Relaxed structures from a DFT study of these cases:
- a single Ru adatom on bare GaN(10-10)
- a 2-atom Ru cluster on bare GaN(10-10)
- a 3-atom Ru cluster on bare GaN(10-10)
- a 4-atom Ru cluster on bare GaN(10-10)
- a 5-atom Ru cluster on bare GaN(10-10)
- a 6-atom Ru cluster on bare GaN(10-10)

They can include metastable forms and reference structures, such as a clean host or a free molecule. Learned potentials proposed many of the starting structures, and made any amorphous part.

A slab (Ga48N48Ru4, net moment 2 μB), relaxed in r2SCAN+rVV10 with the first 48 atoms held:
100
Lattice="10.8451 0 0 -4.9375 9.0948 0 0 0 27.6" pbc="T T F"
N 8.517 0.959 2
N 0.464 2.475 2
N 3.256 3.991 2
N 6.048 5.507 2
N -2.005 7.022 2
N 0.787 8.538 2
Ga 1.319 0.9 2.248
Ga 4.111 2.416 2.248
Ga 6.903 3.932 2.248
Ga -1.15 5.448 2.248
Ga 1.642 6.964 2.248
Ga 4.434 8.479 2.248
Ga 6.825 0.746 2.797
Ga -1.228 2.262 2.797
Ga 1.564 3.778 2.797
Ga 4.356 5.293 2.797
Ga -3.697 6.809 2.797
Ga -0.904 8.325 2.797
N 3.105 0.939 2.882
N 5.898 2.455 2.882
N -2.156 3.97 2.882
N 0.637 5.486 2.882
N 3.429 7.002 2.882
N -4.624 8.518 2.882
N 7.118 0.207 4.729
N -0.935 1.723 4.729
N 1.857 3.238 4.729
N 4.649 4.754 4.729
N -3.404 6.27 4.729
N -0.612 7.786 4.729
Ga -0.011 0.02 4.779
Ga 2.781 1.536 4.779
Ga 5.573 3.052 4.779
Ga -2.48 4.567 4.779
Ga 0.312 6.083 4.779
Ga 3.105 7.599 4.779
N 1.699 0.199 5.649
Ga 8.215 1.514 5.622
N 4.491 1.715 5.649
Ga 0.162 3.03 5.622
N 7.284 3.231 5.649
Ga 2.955 4.546 5.622
N -0.77 4.747 5.649
Ga 5.747 6.062 5.622
N 2.023 6.263 5.649
Ga -2.306 7.578 5.622
N 4.815 7.778 5.649
Ga 0.486 9.093 5.622
Ga 1.379 0.767 7.481
N 8.522 0.969 7.499
Ga 4.188 2.291 7.483
N 0.464 2.479 7.474
Ga 6.982 3.79 7.506
N 3.25 3.992 7.474
Ga -1.075 5.301 7.508
N 6.036 5.503 7.49
Ga 1.726 6.821 7.509
N -2.005 7.022 7.483
Ga 4.506 8.341 7.508
N 0.796 8.54 7.48
N 3.098 0.941 8.347
Ga 6.811 0.762 8.38
Ga -1.22 2.308 8.395
N 5.875 2.47 8.405
Ga 1.535 3.828 8.38
N 8.669 3.994 8.405
Ga 4.312 5.315 8.388
N 0.615 5.526 8.384
Ga 7.135 6.829 8.352
N 3.42 7.036 8.408
Ga -0.897 8.337 8.36
N -4.626 8.547 8.413
Ga 2.765 1.57 10.136
N 1.856 3.231 10.181
N -0.571 7.755 10.241
N 7.13 0.174 10.275
N -0.901 1.724 10.281
Ga 5.626 3.076 10.274
Ga -2.429 4.506 10.338
N 4.643 4.728 10.261
Ga 0.361 6.002 10.322
N 7.454 6.231 10.251
Ga 3.118 7.533 10.346
Ga 5.84 9.087 10.285
Ga 8.157 1.645 10.89
Ga 5.663 6.185 10.881
Ga -2.297 7.59 10.94
N 4.481 1.683 11.014
Ga 5.414 0.014 11.097
N 1.73 0.167 11.078
N 7.278 3.218 11.149
N -0.763 4.742 11.123
N 2.033 6.237 11.116
Ga 0.185 3.125 11.218
Ga 2.886 4.574 11.192
N 4.826 7.775 11.156
Ru 1.934 0.741 12.91
Ru 3.953 1.743 12.897
Ru 0.96 2.688 13.583
Ru 2.977 3.698 13.558

A slab (Ga48N48Ru4), relaxed in r2SCAN+rVV10 with the first 48 atoms held:
100
Lattice="10.8451 0 0 -4.9375 9.0948 0 0 0 27.6" pbc="T T F"
N 8.517 0.959 2
N 0.464 2.475 2
N 3.256 3.991 2
N 6.048 5.507 2
N -2.005 7.022 2
N 0.787 8.538 2
Ga 1.319 0.9 2.248
Ga 4.111 2.416 2.248
Ga 6.903 3.932 2.248
Ga -1.15 5.448 2.248
Ga 1.642 6.964 2.248
Ga 4.434 8.479 2.248
Ga 6.825 0.746 2.797
Ga -1.228 2.262 2.797
Ga 1.564 3.778 2.797
Ga 4.356 5.293 2.797
Ga -3.697 6.809 2.797
Ga -0.904 8.325 2.797
N 3.105 0.939 2.882
N 5.898 2.455 2.882
N -2.156 3.97 2.882
N 0.637 5.486 2.882
N 3.429 7.002 2.882
N -4.624 8.518 2.882
N 7.118 0.207 4.729
N -0.935 1.723 4.729
N 1.857 3.238 4.729
N 4.649 4.754 4.729
N -3.404 6.27 4.729
N -0.612 7.786 4.729
Ga -0.011 0.02 4.779
Ga 2.781 1.536 4.779
Ga 5.573 3.052 4.779
Ga -2.48 4.567 4.779
Ga 0.312 6.083 4.779
Ga 3.105 7.599 4.779
N 1.699 0.199 5.649
Ga 8.215 1.514 5.622
N 4.491 1.715 5.649
Ga 0.162 3.03 5.622
N 7.284 3.231 5.649
Ga 2.955 4.546 5.622
N -0.77 4.747 5.649
Ga 5.747 6.062 5.622
N 2.023 6.263 5.649
Ga -2.306 7.578 5.622
N 4.815 7.778 5.649
Ga 0.486 9.093 5.622
N -1.987 7.03 7.449
Ga 1.414 0.776 7.483
N 8.501 0.953 7.473
Ga 4.195 2.286 7.522
N 0.483 2.481 7.471
Ga 6.96 3.793 7.486
N 3.249 4 7.512
Ga -1.055 5.327 7.484
N 6.03 5.497 7.453
Ga 1.712 6.808 7.543
Ga 4.483 8.335 7.484
N 0.775 8.53 7.511
Ga -1.22 2.281 8.334
N -2.151 3.97 8.311
Ga -3.713 6.846 8.296
N 6.201 8.547 8.32
Ga 6.804 0.772 8.369
N 3.102 0.953 8.407
Ga 1.525 3.802 8.423
Ga 4.367 5.322 8.408
N 3.424 7.034 8.448
Ga -0.939 8.312 8.427
N 5.902 2.494 8.456
N 0.595 5.51 8.473
N -3.363 6.245 10.035
Ga -0.007 0.01 10.145
Ga -2.421 4.571 10.103
N 9.903 1.706 10.168
N 7.121 0.192 10.296
Ga 2.833 1.559 10.271
N 1.839 3.227 10.292
N 4.694 4.756 10.304
N -0.649 7.719 10.336
Ga 5.589 3.044 10.389
Ga 0.301 6.005 10.436
Ga 3.103 7.555 10.351
Ga 5.313 0.102 10.915
Ga 8.182 1.643 10.902
Ga 2.894 4.672 10.91
N 1.707 0.192 11.015
N 4.879 7.766 11.105
N 4.499 1.711 11.159
N 7.35 3.286 11.219
Ga 5.89 6.055 11.155
N 2.027 6.252 11.185
Ga -2.411 7.513 11.237
N -0.819 4.629 11.263
Ga 0.161 2.874 11.387
Ru -2.461 4.605 12.629
Ru 1.015 0.806 12.754
Ru 5.495 8.151 12.957
Ru 7.251 6.505 13.157

A slab (Ga48N48Ru4, net moment 6 μB), relaxed in r2SCAN+rVV10 with the first 48 atoms held:
100
Lattice="10.8451 0 0 -4.9375 9.0948 0 0 0 27.6" pbc="T T F"
N 8.517 0.959 2
N 0.464 2.475 2
N 3.256 3.991 2
N 6.048 5.507 2
N -2.005 7.022 2
N 0.787 8.538 2
Ga 1.319 0.9 2.248
Ga 4.111 2.416 2.248
Ga 6.903 3.932 2.248
Ga -1.15 5.448 2.248
Ga 1.642 6.964 2.248
Ga 4.434 8.479 2.248
Ga 6.825 0.746 2.797
Ga -1.228 2.262 2.797
Ga 1.564 3.778 2.797
Ga 4.356 5.293 2.797
Ga -3.697 6.809 2.797
Ga -0.904 8.325 2.797
N 3.105 0.939 2.882
N 5.898 2.455 2.882
N -2.156 3.97 2.882
N 0.637 5.486 2.882
N 3.429 7.002 2.882
N -4.624 8.518 2.882
N 7.118 0.207 4.729
N -0.935 1.723 4.729
N 1.857 3.238 4.729
N 4.649 4.754 4.729
N -3.404 6.27 4.729
N -0.612 7.786 4.729
Ga -0.011 0.02 4.779
Ga 2.781 1.536 4.779
Ga 5.573 3.052 4.779
Ga -2.48 4.567 4.779
Ga 0.312 6.083 4.779
Ga 3.105 7.599 4.779
N 1.699 0.199 5.649
Ga 8.215 1.514 5.622
N 4.491 1.715 5.649
Ga 0.162 3.03 5.622
N 7.284 3.231 5.649
Ga 2.955 4.546 5.622
N -0.77 4.747 5.649
Ga 5.747 6.062 5.622
N 2.023 6.263 5.649
Ga -2.306 7.578 5.622
N 4.815 7.778 5.649
Ga 0.486 9.093 5.622
N 3.242 3.98 7.447
N 6.064 5.512 7.447
Ga 1.39 0.75 7.527
N 8.525 0.961 7.482
Ga 4.179 2.279 7.498
N 0.469 2.477 7.493
Ga 6.982 3.8 7.498
Ga -1.063 5.305 7.529
Ga 1.706 6.816 7.499
N -2.009 7.019 7.492
Ga 4.523 8.345 7.499
N 0.782 8.533 7.483
Ga 6.818 0.759 8.339
Ga 4.33 5.34 8.296
N 3.105 0.958 8.424
Ga -1.233 2.278 8.368
N 5.899 2.452 8.382
Ga 1.567 3.821 8.382
N 8.672 3.981 8.427
N 0.631 5.525 8.45
Ga 7.111 6.831 8.381
N 3.404 7.048 8.357
Ga -0.916 8.338 8.367
N 6.191 8.543 8.448
N 4.665 4.724 10.024
Ga 5.564 3.068 10.221
N 1.865 3.218 10.242
N -3.388 6.253 10.24
N 7.12 0.206 10.26
Ga 2.741 1.501 10.314
N 9.904 1.682 10.293
Ga -2.43 4.58 10.319
Ga 3.135 7.544 10.25
N -0.575 7.765 10.291
Ga 0.408 6.046 10.416
Ga 5.874 9.016 10.413
Ga 5.351 0.141 10.931
Ga 8.131 1.659 10.935
Ga 0.1 3.166 10.894
Ga -2.386 7.705 10.892
Ga 3.039 4.546 11.117
Ga 5.708 5.99 11.108
N 1.689 0.187 11.162
N 4.469 1.752 11.203
N 7.258 3.276 11.215
N -0.753 4.747 11.165
N 2.133 6.253 11.196
N 4.764 7.681 11.191
Ru 4.243 3.134 12.843
Ru 3.916 6.15 12.843
Ru 6.199 4.221 12.86
Ru 4.5 4.913 14.64

A slab (Ga48N48Ru4), relaxed in r2SCAN+rVV10 with the first 48 atoms held:
100
Lattice="10.8451 0 0 -4.9375 9.0948 0 0 0 27.6" pbc="T T F"
N 8.517 0.959 2
N 0.464 2.475 2
N 3.256 3.991 2
N 6.048 5.507 2
N -2.005 7.022 2
N 0.787 8.538 2
Ga 1.319 0.9 2.248
Ga 4.111 2.416 2.248
Ga 6.903 3.932 2.248
Ga -1.15 5.448 2.248
Ga 1.642 6.964 2.248
Ga 4.434 8.479 2.248
Ga 6.825 0.746 2.797
Ga -1.228 2.262 2.797
Ga 1.564 3.778 2.797
Ga 4.356 5.293 2.797
Ga -3.697 6.809 2.797
Ga -0.904 8.325 2.797
N 3.105 0.939 2.882
N 5.898 2.455 2.882
N -2.156 3.97 2.882
N 0.637 5.486 2.882
N 3.429 7.002 2.882
N -4.624 8.518 2.882
N 7.118 0.207 4.729
N -0.935 1.723 4.729
N 1.857 3.238 4.729
N 4.649 4.754 4.729
N -3.404 6.27 4.729
N -0.612 7.786 4.729
Ga -0.011 0.02 4.779
Ga 2.781 1.536 4.779
Ga 5.573 3.052 4.779
Ga -2.48 4.567 4.779
Ga 0.312 6.083 4.779
Ga 3.105 7.599 4.779
N 1.699 0.199 5.649
Ga 8.215 1.514 5.622
N 4.491 1.715 5.649
Ga 0.162 3.03 5.622
N 7.284 3.231 5.649
Ga 2.955 4.546 5.622
N -0.77 4.747 5.649
Ga 5.747 6.062 5.622
N 2.023 6.263 5.649
Ga -2.306 7.578 5.622
N 4.815 7.778 5.649
Ga 0.486 9.093 5.622
Ga 1.402 0.754 7.505
N 8.503 0.956 7.492
Ga 4.188 2.267 7.505
N 0.465 2.45 7.455
Ga 6.954 3.781 7.51
N 3.276 3.977 7.456
Ga -1.109 5.324 7.473
N 6.058 5.516 7.492
Ga 1.724 6.861 7.473
N -2.008 7.05 7.481
Ga 4.533 8.354 7.511
N 0.766 8.555 7.48
Ga 1.543 3.815 8.291
N 0.632 5.495 8.251
Ga 6.786 0.745 8.412
Ga -1.225 2.281 8.365
N 8.673 3.969 8.358
Ga 4.339 5.302 8.364
Ga -3.675 6.842 8.412
N 3.438 7.016 8.36
N 3.087 0.973 8.471
N 5.846 2.466 8.48
Ga -0.911 8.337 8.459
N -4.606 8.569 8.481
N 1.763 3.405 10.136
Ga 0.404 5.919 10.101
N 7.175 0.117 10.233
Ga 2.688 1.706 10.22
Ga 8.328 4.415 10.237
N 7.484 6.173 10.233
Ga 3.251 7.547 10.24
N -0.523 7.626 10.173
N -0.947 1.771 10.262
N 4.616 4.789 10.262
Ga -0.02 0.062 10.365
Ga 5.546 3.083 10.362
Ga 8.11 1.599 10.883
Ga 5.732 6.198 10.883
N -0.863 4.874 11.095
N 1.97 6.404 11.096
Ga 0.096 3.191 11.21
N 7.238 3.174 11.17
Ga 2.855 4.684 11.2
N 4.888 7.787 11.17
Ga -1.878 6.853 11.346
Ga 0.855 8.35 11.347
N 1.578 0.671 11.456
N 4.165 2.078 11.453
Ru 4.487 0.726 12.789
Ru -2.388 8.756 12.78
Ru 1.289 1.892 12.988
Ru 3.289 2.974 12.991

A slab (Ga48N48Ru4, net moment 2 μB), relaxed in PBEsol with the first 48 atoms held:
100
Lattice="10.8451 0 0 -4.9375 9.0948 0 0 0 27.6" pbc="T T F"
N 8.517 0.959 2
N 0.464 2.475 2
N 3.256 3.991 2
N 6.048 5.507 2
N -2.005 7.022 2
N 0.787 8.538 2
Ga 1.319 0.9 2.248
Ga 4.111 2.416 2.248
Ga 6.903 3.932 2.248
Ga -1.15 5.448 2.248
Ga 1.642 6.964 2.248
Ga 4.434 8.479 2.248
Ga 6.825 0.746 2.797
Ga -1.228 2.262 2.797
Ga 1.564 3.778 2.797
Ga 4.356 5.293 2.797
Ga -3.697 6.809 2.797
Ga -0.904 8.325 2.797
N 3.105 0.939 2.882
N 5.898 2.455 2.882
N -2.156 3.97 2.882
N 0.637 5.486 2.882
N 3.429 7.002 2.882
N -4.624 8.518 2.882
N 7.118 0.207 4.729
N -0.935 1.723 4.729
N 1.857 3.238 4.729
N 4.649 4.754 4.729
N -3.404 6.27 4.729
N -0.612 7.786 4.729
Ga -0.011 0.02 4.779
Ga 2.781 1.536 4.779
Ga 5.573 3.052 4.779
Ga -2.48 4.567 4.779
Ga 0.312 6.083 4.779
Ga 3.105 7.599 4.779
N 1.699 0.199 5.649
Ga 8.215 1.514 5.622
N 4.491 1.715 5.649
Ga 0.162 3.03 5.622
N 7.284 3.231 5.649
Ga 2.955 4.546 5.622
N -0.77 4.747 5.649
Ga 5.747 6.062 5.622
N 2.023 6.263 5.649
Ga -2.306 7.578 5.622
N 4.815 7.778 5.649
Ga 0.486 9.093 5.622
Ga 1.382 0.769 7.489
N 8.527 0.969 7.498
Ga 4.186 2.291 7.49
N 0.466 2.48 7.477
Ga 6.979 3.792 7.511
N 3.25 3.991 7.477
Ga -1.075 5.298 7.51
N 6.034 5.503 7.497
Ga 1.727 6.819 7.511
N -2.01 7.018 7.482
Ga 4.51 8.339 7.512
N 0.794 8.54 7.483
Ga 6.816 0.768 8.37
N 3.101 0.945 8.371
Ga -1.217 2.309 8.402
N 5.871 2.471 8.421
Ga 1.539 3.824 8.394
N 8.668 3.995 8.411
Ga 4.31 5.31 8.401
N 0.617 5.523 8.387
Ga 7.134 6.829 8.367
N 3.42 7.034 8.412
Ga -0.908 8.333 8.355
N -4.623 8.549 8.423
Ga 2.764 1.568 10.173
N 1.858 3.233 10.2
N -0.587 7.743 10.235
N 7.141 0.175 10.269
N -0.899 1.725 10.286
Ga 5.626 3.082 10.295
Ga -2.429 4.511 10.344
N 4.627 4.725 10.284
Ga 0.361 5.996 10.321
N 7.454 6.232 10.265
Ga 3.124 7.527 10.346
Ga 5.841 9.087 10.297
Ga 8.159 1.657 10.889
Ga 5.657 6.187 10.887
Ga 5.41 0.006 11.006
Ga -2.304 7.589 10.998
N 1.723 0.171 11.112
N 4.501 1.68 11.101
N -0.766 4.749 11.137
N 2.019 6.26 11.136
Ga 0.179 3.125 11.243
N 7.279 3.225 11.17
Ga 2.867 4.583 11.24
N 4.822 7.779 11.171
Ru 1.919 0.805 12.925
Ru 3.869 1.857 12.922
Ru 0.887 2.687 13.602
Ru 2.857 3.752 13.6

A slab (Ga48N48Ru4, net moment 2 μB), relaxed in rev-vdW-DF2 with the first 48 atoms held:
100
Lattice="10.8451 0 0 -4.9375 9.0948 0 0 0 27.6" pbc="T T F"
N 8.517 0.959 2
N 0.464 2.475 2
N 3.256 3.991 2
N 6.048 5.507 2
N -2.005 7.022 2
N 0.787 8.538 2
Ga 1.319 0.9 2.248
Ga 4.111 2.416 2.248
Ga 6.903 3.932 2.248
Ga -1.15 5.448 2.248
Ga 1.642 6.964 2.248
Ga 4.434 8.479 2.248
Ga 6.825 0.746 2.797
Ga -1.228 2.262 2.797
Ga 1.564 3.778 2.797
Ga 4.356 5.293 2.797
Ga -3.697 6.809 2.797
Ga -0.904 8.325 2.797
N 3.105 0.939 2.882
N 5.898 2.455 2.882
N -2.156 3.97 2.882
N 0.637 5.486 2.882
N 3.429 7.002 2.882
N -4.624 8.518 2.882
N 7.118 0.207 4.729
N -0.935 1.723 4.729
N 1.857 3.238 4.729
N 4.649 4.754 4.729
N -3.404 6.27 4.729
N -0.612 7.786 4.729
Ga -0.011 0.02 4.779
Ga 2.781 1.536 4.779
Ga 5.573 3.052 4.779
Ga -2.48 4.567 4.779
Ga 0.312 6.083 4.779
Ga 3.105 7.599 4.779
N 1.699 0.199 5.649
Ga 8.215 1.514 5.622
N 4.491 1.715 5.649
Ga 0.162 3.03 5.622
N 7.284 3.231 5.649
Ga 2.955 4.546 5.622
N -0.77 4.747 5.649
Ga 5.747 6.062 5.622
N 2.023 6.263 5.649
Ga -2.306 7.578 5.622
N 4.815 7.778 5.649
Ga 0.486 9.093 5.622
Ga 1.381 0.765 7.504
N 8.524 0.97 7.513
Ga 4.189 2.289 7.505
N 0.465 2.481 7.493
Ga 6.981 3.789 7.529
N 3.25 3.993 7.493
Ga -1.074 5.296 7.528
N 6.035 5.505 7.511
Ga 1.728 6.817 7.529
N -2.009 7.019 7.496
Ga 4.51 8.337 7.53
N 0.794 8.54 7.496
Ga 6.814 0.761 8.409
N 3.101 0.944 8.396
Ga -1.218 2.303 8.435
Ga 1.541 3.819 8.428
N 8.667 3.995 8.45
Ga 4.316 5.308 8.433
N 0.617 5.522 8.423
Ga -3.705 6.827 8.404
Ga -0.904 8.328 8.395
N 5.871 2.472 8.457
N 3.42 7.035 8.451
N -4.625 8.55 8.46
Ga 2.767 1.559 10.203
N 7.136 0.176 10.318
N -0.899 1.727 10.334
Ga 5.625 3.075 10.344
N 1.858 3.232 10.252
N 4.628 4.726 10.33
N 7.455 6.237 10.311
N -0.586 7.746 10.28
Ga 5.847 9.085 10.348
Ga -2.432 4.509 10.397
Ga 0.361 5.998 10.367
Ga 3.126 7.529 10.4
Ga 8.16 1.646 10.978
Ga 5.665 6.18 10.975
Ga -2.284 7.564 11.111
Ga 0.485 9.071 11.136
N 1.734 0.175 11.177
N 4.49 1.675 11.16
N 7.273 3.227 11.246
N -0.769 4.756 11.21
N 2.018 6.263 11.209
N 4.824 7.783 11.249
Ga 0.178 3.12 11.316
Ga 2.874 4.579 11.309
Ru 1.935 0.755 13.008
Ru 3.907 1.813 13.001
Ru 0.899 2.657 13.692
Ru 2.887 3.727 13.688

A slab (Ga48N48Ru4, net moment 5.8 μB), relaxed in PBEsol with the first 48 atoms held:
100
Lattice="10.8451 0 0 -4.9375 9.0948 0 0 0 27.6" pbc="T T F"
N 8.517 0.959 2
N 0.464 2.475 2
N 3.256 3.991 2
N 6.048 5.507 2
N -2.005 7.022 2
N 0.787 8.538 2
Ga 1.319 0.9 2.248
Ga 4.111 2.416 2.248
Ga 6.903 3.932 2.248
Ga -1.15 5.448 2.248
Ga 1.642 6.964 2.248
Ga 4.434 8.479 2.248
Ga 6.825 0.746 2.797
Ga -1.228 2.262 2.797
Ga 1.564 3.778 2.797
Ga 4.356 5.293 2.797
Ga -3.697 6.809 2.797
Ga -0.904 8.325 2.797
N 3.105 0.939 2.882
N 5.898 2.455 2.882
N -2.156 3.97 2.882
N 0.637 5.486 2.882
N 3.429 7.002 2.882
N -4.624 8.518 2.882
N 7.118 0.207 4.729
N -0.935 1.723 4.729
N 1.857 3.238 4.729
N 4.649 4.754 4.729
N -3.404 6.27 4.729
N -0.612 7.786 4.729
Ga -0.011 0.02 4.779
Ga 2.781 1.536 4.779
Ga 5.573 3.052 4.779
Ga -2.48 4.567 4.779
Ga 0.312 6.083 4.779
Ga 3.105 7.599 4.779
N 1.699 0.199 5.649
Ga 8.215 1.514 5.622
N 4.491 1.715 5.649
Ga 0.162 3.03 5.622
N 7.284 3.231 5.649
Ga 2.955 4.546 5.622
N -0.77 4.747 5.649
Ga 5.747 6.062 5.622
N 2.023 6.263 5.649
Ga -2.306 7.578 5.622
N 4.815 7.778 5.649
Ga 0.486 9.093 5.622
N 3.24 3.978 7.448
N 6.068 5.513 7.448
Ga 1.39 0.748 7.534
N 8.522 0.961 7.489
Ga 4.181 2.276 7.504
N 0.465 2.473 7.495
Ga 6.983 3.797 7.504
Ga -1.062 5.304 7.534
Ga 1.705 6.817 7.502
N -2.004 7.02 7.495
Ga 4.522 8.347 7.502
N 0.783 8.535 7.489
Ga 4.33 5.342 8.284
Ga 6.818 0.759 8.355
N 3.107 0.957 8.439
Ga -1.235 2.274 8.38
N 5.898 2.453 8.403
Ga 1.561 3.818 8.379
N 8.673 3.979 8.441
Ga 7.117 6.834 8.379
N 3.403 7.049 8.37
Ga -0.911 8.337 8.379
N 0.634 5.528 8.467
N 6.187 8.543 8.466
N 4.664 4.726 10.014
Ga 5.564 3.069 10.249
N 1.855 3.208 10.237
N -3.377 6.255 10.236
N 7.118 0.208 10.286
Ga 2.738 1.495 10.33
N 9.899 1.677 10.311
Ga -2.423 4.581 10.332
Ga 3.133 7.547 10.26
N -0.568 7.768 10.31
Ga 0.412 6.048 10.436
Ga 5.871 9.013 10.435
Ga 0.093 3.166 10.902
Ga -2.383 7.71 10.901
Ga 5.345 0.153 10.965
Ga 8.126 1.668 10.967
Ga 3.033 4.526 11.082
Ga 5.722 5.984 11.08
N 1.684 0.186 11.191
N -0.75 4.752 11.192
N 2.146 6.248 11.236
N 4.76 7.667 11.234
N 4.455 1.768 11.262
N 7.255 3.294 11.267
Ru 4.228 3.199 12.835
Ru 6.172 4.267 12.844
Ru 3.887 6.164 12.795
Ru 4.475 5.024 14.601

A slab (Ga48N48Ru4, net moment 5.9 μB), relaxed in rev-vdW-DF2 with the first 48 atoms held:
100
Lattice="10.8451 0 0 -4.9375 9.0948 0 0 0 27.6" pbc="T T F"
N 8.517 0.959 2
N 0.464 2.475 2
N 3.256 3.991 2
N 6.048 5.507 2
N -2.005 7.022 2
N 0.787 8.538 2
Ga 1.319 0.9 2.248
Ga 4.111 2.416 2.248
Ga 6.903 3.932 2.248
Ga -1.15 5.448 2.248
Ga 1.642 6.964 2.248
Ga 4.434 8.479 2.248
Ga 6.825 0.746 2.797
Ga -1.228 2.262 2.797
Ga 1.564 3.778 2.797
Ga 4.356 5.293 2.797
Ga -3.697 6.809 2.797
Ga -0.904 8.325 2.797
N 3.105 0.939 2.882
N 5.898 2.455 2.882
N -2.156 3.97 2.882
N 0.637 5.486 2.882
N 3.429 7.002 2.882
N -4.624 8.518 2.882
N 7.118 0.207 4.729
N -0.935 1.723 4.729
N 1.857 3.238 4.729
N 4.649 4.754 4.729
N -3.404 6.27 4.729
N -0.612 7.786 4.729
Ga -0.011 0.02 4.779
Ga 2.781 1.536 4.779
Ga 5.573 3.052 4.779
Ga -2.48 4.567 4.779
Ga 0.312 6.083 4.779
Ga 3.105 7.599 4.779
N 1.699 0.199 5.649
Ga 8.215 1.514 5.622
N 4.491 1.715 5.649
Ga 0.162 3.03 5.622
N 7.284 3.231 5.649
Ga 2.955 4.546 5.622
N -0.77 4.747 5.649
Ga 5.747 6.062 5.622
N 2.023 6.263 5.649
Ga -2.306 7.578 5.622
N 4.815 7.778 5.649
Ga 0.486 9.093 5.622
N 8.523 0.961 7.503
Ga 4.181 2.273 7.521
N 0.465 2.475 7.51
Ga 6.985 3.795 7.521
N 3.241 3.98 7.465
N 6.065 5.513 7.465
Ga 1.707 6.812 7.521
N -2.006 7.021 7.51
Ga 4.525 8.342 7.521
N 0.783 8.534 7.503
Ga 1.392 0.746 7.552
Ga -1.061 5.302 7.553
Ga 4.335 5.333 8.331
Ga 6.821 0.754 8.388
Ga -1.233 2.271 8.414
N 5.898 2.453 8.432
Ga 1.563 3.814 8.416
Ga 7.119 6.83 8.416
N 3.404 7.046 8.406
Ga -0.909 8.333 8.413
N 3.106 0.958 8.476
N 8.673 3.98 8.477
N 0.632 5.527 8.503
N 6.189 8.544 8.502
N 4.665 4.725 10.079
N 7.12 0.205 10.328
Ga 5.569 3.059 10.288
N 1.859 3.21 10.287
N -3.381 6.253 10.286
Ga 3.136 7.542 10.309
Ga 2.745 1.492 10.381
N 9.901 1.679 10.357
Ga -2.425 4.573 10.384
N -0.571 7.767 10.356
Ga 0.408 6.046 10.49
Ga 5.875 9.015 10.488
Ga 0.102 3.158 10.994
Ga -2.381 7.699 10.993
Ga 5.355 0.137 11.056
Ga 8.133 1.652 11.057
Ga 3.034 4.526 11.169
Ga 5.722 5.984 11.166
N 1.687 0.191 11.268
N 4.463 1.768 11.325
N 7.249 3.288 11.332
N -0.756 4.752 11.27
N 2.141 6.252 11.301
N 4.761 7.673 11.298
Ru 4.226 3.181 12.936
Ru 6.183 4.262 12.947
Ru 3.881 6.178 12.918
Ru 4.47 5.017 14.729

A slab (Ga48N48Ru5), relaxed in r2SCAN+rVV10 with the first 48 atoms held:
101
Lattice="10.8451 0 0 -4.9375 9.0948 0 0 0 27.6" pbc="T T F"
N 8.517 0.959 2
N 0.464 2.475 2
N 3.256 3.991 2
N 6.048 5.507 2
N -2.005 7.022 2
N 0.787 8.538 2
Ga 1.319 0.9 2.248
Ga 4.111 2.416 2.248
Ga 6.903 3.932 2.248
Ga -1.15 5.448 2.248
Ga 1.642 6.964 2.248
Ga 4.434 8.479 2.248
Ga 6.825 0.746 2.797
Ga -1.228 2.262 2.797
Ga 1.564 3.778 2.797
Ga 4.356 5.293 2.797
Ga -3.697 6.809 2.797
Ga -0.904 8.325 2.797
N 3.105 0.939 2.882
N 5.898 2.455 2.882
N -2.156 3.97 2.882
N 0.637 5.486 2.882
N 3.429 7.002 2.882
N -4.624 8.518 2.882
N 7.118 0.207 4.729
N -0.935 1.723 4.729
N 1.857 3.238 4.729
N 4.649 4.754 4.729
N -3.404 6.27 4.729
N -0.612 7.786 4.729
Ga -0.011 0.02 4.779
Ga 2.781 1.536 4.779
Ga 5.573 3.052 4.779
Ga -2.48 4.567 4.779
Ga 0.312 6.083 4.779
Ga 3.105 7.599 4.779
N 1.699 0.199 5.649
Ga 8.215 1.514 5.622
N 4.491 1.715 5.649
Ga 0.162 3.03 5.622
N 7.284 3.231 5.649
Ga 2.955 4.546 5.622
N -0.77 4.747 5.649
Ga 5.747 6.062 5.622
N 2.023 6.263 5.649
Ga -2.306 7.578 5.622
N 4.815 7.778 5.649
Ga 0.486 9.093 5.622
N 8.53 0.963 7.443
N 0.777 8.529 7.443
Ga 1.402 0.757 7.521
Ga 4.187 2.276 7.516
N 0.471 2.476 7.479
Ga 6.979 3.791 7.516
N 3.259 3.99 7.489
Ga -1.075 5.3 7.521
N 6.048 5.504 7.489
Ga 1.719 6.824 7.504
N -2.01 7.017 7.479
Ga 4.51 8.339 7.504
Ga 6.794 0.803 8.286
Ga 9.593 2.29 8.349
Ga -0.915 8.361 8.348
N 3.097 0.977 8.438
N 5.868 2.509 8.436
Ga 1.56 3.792 8.366
N 8.662 3.998 8.438
Ga 4.354 5.297 8.372
N 0.641 5.503 8.422
Ga 7.139 6.821 8.366
N 3.431 6.999 8.414
N 6.204 8.524 8.422
N 7.128 0.189 10.018
N -0.888 1.703 10.178
N -0.621 7.737 10.178
Ga 0.041 0.023 10.314
N 1.895 3.229 10.294
N 4.656 4.741 10.318
Ga 0.282 6.041 10.314
N 7.427 6.234 10.294
Ga 3.094 7.62 10.264
Ga 2.85 1.494 10.392
Ga 5.619 2.966 10.4
Ga 8.362 4.487 10.392
Ga 0.082 3.152 10.885
Ga -2.363 7.713 10.885
Ga 8.22 1.436 11.013
Ga 2.869 4.708 10.959
Ga 5.657 6.223 10.957
Ga 0.551 9.048 11.013
N 1.712 0.192 11.161
N -0.771 4.732 11.162
N 1.985 6.323 11.242
N 4.785 7.843 11.242
N 4.535 1.655 11.252
N 7.309 3.161 11.253
Ru 1.722 7.802 12.889
Ru 3.687 8.871 12.89
Ru 5.397 0.874 13.23
Ru 7.49 2.014 13.229
Ru 7.053 0.322 14.883
